Relaxed structures from a DFT study of the reaction CH3* + H* → CH4(g) (recombinative desorption) at the two atoms of one dimer (Ge-CH3 and Ge-H) on otherwise H-covered Ge(001)-2×1

They can include metastable forms and reference structures, such as a clean host or a free molecule. Learned potentials proposed many of the starting structures, and made any amorphous part.

A slab (CGe112H50), relaxed in r2SCAN+rVV10 with the first 64 atoms held:
163
Lattice="16.001 0 0 0 16.001 0 0 0 25" pbc="T T F"
H 2 0.829 6
H 6 0.829 6
H 10.001 0.829 6
H 14.001 0.829 6
H 2 3.171 6
H 6 3.171 6
H 10.001 3.171 6
H 14.001 3.171 6
H 2 4.829 6
H 6 4.829 6
H 10.001 4.829 6
H 14.001 4.829 6
H 2 7.171 6
H 6 7.171 6
H 10.001 7.171 6
H 14.001 7.171 6
H 2 8.83 6
H 6 8.83 6
H 10.001 8.83 6
H 14.001 8.83 6
H 2 11.172 6
H 6 11.172 6
H 10.001 11.172 6
H 14.001 11.172 6
H 2 12.83 6
H 6 12.83 6
H 10.001 12.83 6
H 14.001 12.83 6
H 2 15.172 6
H 6 15.172 6
H 10.001 15.172 6
H 14.001 15.172 6
Ge 2 2 7
Ge 6 2 7
Ge 10.001 2 7
Ge 14.001 2 7
Ge 2 6 7
Ge 6 6 7
Ge 10.001 6 7
Ge 14.001 6 7
Ge 2 10.001 7
Ge 6 10.001 7
Ge 10.001 10.001 7
Ge 14.001 10.001 7
Ge 2 14.001 7
Ge 6 14.001 7
Ge 10.001 14.001 7
Ge 14.001 14.001 7
Ge 0 2 8.414
Ge 4 2 8.414
Ge 8.001 2 8.414
Ge 12.001 2 8.414
Ge 0 6 8.414
Ge 4 6 8.414
Ge 8.001 6 8.414
Ge 12.001 6 8.414
Ge 0 10.001 8.414
Ge 4 10.001 8.414
Ge 8.001 10.001 8.414
Ge 12.001 10.001 8.414
Ge 0 14.001 8.414
Ge 4 14.001 8.414
Ge 8.001 14.001 8.414
Ge 12.001 14.001 8.414
Ge 4.032 0 9.822
Ge 7.969 0 9.822
Ge 12.032 0 9.822
Ge 15.969 0 9.822
Ge 4.031 4 9.822
Ge 7.969 4 9.822
Ge 12.031 4 9.823
Ge 15.969 4 9.823
Ge 4.032 8 9.822
Ge 7.969 8.001 9.822
Ge 12.032 8 9.822
Ge 15.969 8.001 9.823
Ge 4.031 12.001 9.822
Ge 7.969 12.001 9.822
Ge 12.031 12 9.823
Ge 15.969 12.001 9.822
Ge 2 0 11.149
Ge 10 0 11.149
Ge 2 4 11.149
Ge 10 4.002 11.15
Ge 2 8 11.149
Ge 10.001 8.001 11.149
Ge 2 12.001 11.149
Ge 10 11.999 11.15
Ge 6 0 11.32
Ge 14.001 0 11.32
Ge 6 4 11.319
Ge 14 4.001 11.321
Ge 6 8.001 11.32
Ge 14.001 8 11.321
Ge 6 12.001 11.319
Ge 14 12 11.32
Ge 2 2 12.512
Ge 10 2.001 12.512
Ge 2 6 12.512
Ge 10.001 6.002 12.514
Ge 2.001 10.001 12.512
Ge 10.001 9.999 12.514
Ge 2 14.001 12.512
Ge 10 14 12.512
Ge 6 2 12.781
Ge 14 2 12.783
Ge 6.003 5.999 12.781
Ge 14 6.001 12.784
Ge 6.003 10.002 12.781
Ge 14 10 12.784
Ge 6 14 12.781
Ge 14 14 12.782
Ge 0.118 2 14.072
Ge 3.883 2 14.071
Ge 8.118 2.001 14.071
Ge 11.882 2 14.072
Ge 0.118 6 14.071
Ge 3.884 5.999 14.069
Ge 8.119 6.011 14.072
Ge 11.882 6.003 14.074
Ge 0.119 10.001 14.071
Ge 3.885 10.001 14.069
Ge 8.119 9.991 14.072
Ge 11.882 9.998 14.074
Ge 0.118 14.001 14.072
Ge 3.882 14.001 14.071
Ge 8.118 14.001 14.071
Ge 11.882 14 14.072
Ge 0.753 0 15.332
Ge 3.248 0 15.332
Ge 8.752 0 15.332
Ge 11.247 0 15.333
Ge 0.753 4 15.332
Ge 3.248 4 15.331
Ge 8.751 4.004 15.327
Ge 11.246 4.001 15.332
Ge 0.753 8 15.332
Ge 3.249 8 15.328
Ge 11.237 8.001 15.335
Ge 0.753 12.001 15.332
Ge 3.248 12 15.332
Ge 8.751 11.998 15.327
Ge 11.246 12 15.332
Ge 8.736 8 15.364
H 0.217 -0.001 16.775
H 3.784 0 16.774
H 8.216 0 16.774
H 11.782 0 16.775
H 0.218 4 16.775
H 3.785 4.002 16.774
H 8.218 3.997 16.772
H 11.779 4.001 16.776
H 0.22 8 16.775
H 3.786 8.001 16.772
H 11.782 8.001 16.776
H 0.218 12 16.775
H 3.785 12 16.774
H 8.218 12.003 16.772
H 11.779 12.002 16.776
H 6.935 8.01 17.159
C 8.024 8 17.197
H 8.359 7.106 17.722
H 8.374 8.884 17.729
